Relaxed crystal structures

Sr2ZnMoO6 (P21/c), relaxed in r2SCAN:
{"group": "P2_1/c", "cell": {"a": 5.616, "b": 5.595, "c": 9.694, "beta": 125.34}, "sites": [["Zn", "2a", 0, 0, 0], ["Sr", "4e", 0.2523, 0.0175, 0.7495], ["Mo", "2d", 0.5, 0, 0.5], ["O", "4e", 0.2085, 0.0061, 0.2608], ["O", "4e", 0.2657, 0.717, 0.0269], ["O", "4e", 0.312, 0.2369, 0.0273]]}
